RaAgSF (P4/nmm)

The starting structure is a guess, made by putting other elements into another crystal's structure, with its cell estimated from like compounds, by learned potentials and a fit to DFT's volumes.

HSE06: hybrid DFT (VASP), gave the structure
r2SCAN: meta-GGA DFT (VASP), relaxed for itself
PET-MAD-S 1.6: machine-learned potential, relaxed for itself
mBJ: DFT with a model potential (VASP), at the HSE06 geometry

Computing times, on virtual CPUs of a shared Intel Xeon server
Method | k-points | One run
HSE06 (VASP) | 4×4×2 | 4.5 min on 12 CPUs
r2SCAN (VASP) | 6×6×3 | 5.7 min on 1 CPU
mBJ (VASP) | 6×6×3 | 3.6 min on 1 CPU
TASK (VASP) | 6×6×3 | 4.5 min on 1 CPU
HSEsol (VASP) | 4×4×2 | 3.5 min on 16 CPUs
PET-MAD-S 1.6 | n/a | under 1 s on 1 CPU
One run is the wall time to compute the 8-atom cell from scratch, at fixed geometry with those k-points, plus any analysis of its bands, orbitals and charges, which differs between methods. Semilocal runs correct the energies, forces and stresses of HSE06 (VASP) and HSEsol (VASP) for a coarse k-mesh, and a single run's time leaves them out.

Spin-orbit coupling is left out of the properties listed below, though the crystal holds Ra. The formation energy's elemental references include the S8 molecule. The HSE06 k-mesh is coarse, which can put its gap about 0.05 eV off.

{"space_group": "P4/nmm (No. 129, origin choice 1)", "abc_angstrom": [4.34, 4.34, 9.549], "angles": [90, 90, 90], "sites": [["F", "2b", 0, 0, 0.5], ["S", "2c", 0, 0.5, 0.1667], ["Ag", "2a", 0, 0, 0], ["Ra", "2c", 0.5, 0, 0.3292]]}

Ra has 4 F at 2.71 Å.

Property | Method and value
Band gap (eV) | HSE06 gives 2.28, r2SCAN gives 1.68, mBJ gives 2.47
Formation energy (eV/atom) | HSE06 gives −2.102, r2SCAN gives −2.208, PET-MAD-S 1.6 gives −2.215
Volume per atom (Å³) | HSE06 gives 22.48, r2SCAN gives 22.38, PET-MAD-S 1.6 gives 23.06
Bulk modulus (GPa) | PET-MAD-S 1.6 gives 50
Harmonic-mean electron mass (m_e) | HSE06 gives 0.298, r2SCAN gives 0.306, mBJ gives 0.428
Harmonic-mean hole mass (m_e) | HSE06 gives 0.80, r2SCAN gives 0.82, mBJ gives 1.21
Shear modulus (GPa) | PET-MAD-S 1.6 gives 18

In HSE06 the gap is direct; the valence edge is mainly S p and Ag d; the conduction edge is mainly Ag s and S s.

At 0 K, PBEsol in the program VASP finds no imaginary vibration at the zone centre.